Relaxed structures from a DFT study of anatase TiO2 with 4 Al for Ti and 2 O vacancies in 12 formula units; lowest arrangement found, stress-free

They can include metastable forms, forms that only their symmetry keeps from distorting, and reference structures, such as a clean host or a free molecule. Many lattices were held, and may come from another functional. Learned potentials proposed many of the starting structures, and made any amorphous part.

A crystal, started in the anatase structure (Al2Ti4O11), loosely relaxed in PBEsol with the lattice free:
{"group": "C2/c", "cell": {"a": 10.171, "b": 10.349, "c": 7.64, "beta": 101.25}, "sites": [["Al", "8f", 0.1317, 0.3355, 0.2261], ["O", "4e", 0, 0.3209, 0.75], ["O", "8f", 0.0398, 0.339, 0.4087], ["O", "8f", 0.0684, 0.0184, 0.8922], ["O", "8f", 0.1832, 0.1736, 0.1801], ["O", "8f", 0.1873, 0.49, 0.1627], ["O", "8f", 0.2003, 0.1608, 0.6127], ["Ti", "8f", 0.1225, 0.0003, 0.1592], ["Ti", "8f", 0.1384, 0.3383, 0.6385]]}

A crystal, started in the anatase structure (Al2Ti4O11), loosely relaxed in PBEsol with the lattice free:
{"group": "P-1", "cell": {"a": 7.571, "b": 7.641, "c": 7.687, "alpha": 69.93, "beta": 86.62, "gamma": 71.65}, "sites": [["Al", "2i", 0.0215, 0.489, 0.1899], ["Al", "2i", 0.0353, 0.9132, 0.1923], ["O", "2i", 0.1128, 0.6483, 0.2591], ["O", "2i", 0.1462, 0.0406, 0.9978], ["O", "2i", 0.1547, 0.5013, 0.9746], ["O", "2i", 0.1585, 0.2557, 0.3401], ["O", "2i", 0.1656, 0.9793, 0.701], ["O", "2i", 0.1896, 0.4749, 0.6661], ["O", "2i", 0.2145, 0.8559, 0.3838], ["O", "2i", 0.4253, 0.6741, 0.9301], ["O", "2i", 0.4481, 0.175, 0.9094], ["O", "2i", 0.4748, 0.0208, 0.6494], ["O", "2i", 0.4932, 0.5541, 0.6381], ["Ti", "2i", 0.2894, 0.0247, 0.4771], ["Ti", "2i", 0.2907, 0.5822, 0.457], ["Ti", "2i", 0.3714, 0.9567, 0.8838], ["Ti", "2i", 0.3858, 0.4522, 0.8757]]}

A crystal, started in the anatase structure (Al2Ti4O11), relaxed in PBEsol with the lattice free:
{"group": "C2/c", "cell": {"a": 10.971, "b": 10.529, "c": 7.724, "beta": 116.49}, "sites": [["Al", "8f", 0.1315, 0.1729, 0.9113], ["O", "4e", 0, 0.1524, 0.25], ["O", "8f", 0.0562, 0.1735, 0.648], ["O", "8f", 0.0741, 0.4829, 0.6732], ["O", "8f", 0.178, 0.3394, 0.4883], ["O", "8f", 0.179, 0.0182, 0.0157], ["O", "8f", 0.1792, 0.3215, 0.043], ["Ti", "8f", 0.1193, 0.4889, 0.9517], ["Ti", "8f", 0.1377, 0.1557, 0.4865]]}

A crystal, started in the anatase structure (Al2Ti4O11), relaxed in r2SCAN+rVV10 with the lattice free:
{"group": "C2/c", "cell": {"a": 11.07, "b": 10.451, "c": 7.662, "beta": 117.11}, "sites": [["Al", "8f", 0.131, 0.1735, 0.9132], ["O", "4e", 0, 0.1521, 0.25], ["O", "8f", 0.0544, 0.1744, 0.6476], ["O", "8f", 0.0726, 0.4819, 0.6739], ["O", "8f", 0.1801, 0.0196, 0.0214], ["O", "8f", 0.1805, 0.3399, 0.4943], ["O", "8f", 0.1826, 0.3206, 0.0506], ["Ti", "8f", 0.1205, 0.4884, 0.9544], ["Ti", "8f", 0.1383, 0.1555, 0.4896]]}

A crystal, started in the anatase structure (Al2Ti4O11), relaxed in LDA with the lattice free:
{"group": "C2/c", "cell": {"a": 10.961, "b": 10.414, "c": 7.607, "beta": 116.85}, "sites": [["Al", "8f", 0.1314, 0.1732, 0.9134], ["O", "4e", 0, 0.1509, 0.25], ["O", "8f", 0.0545, 0.1739, 0.6467], ["O", "8f", 0.0733, 0.4817, 0.6737], ["O", "8f", 0.1786, 0.3393, 0.4914], ["O", "8f", 0.1816, 0.0184, 0.0201], ["O", "8f", 0.1821, 0.321, 0.0502], ["Ti", "8f", 0.1203, 0.4886, 0.9548], ["Ti", "8f", 0.1388, 0.1561, 0.4886]]}
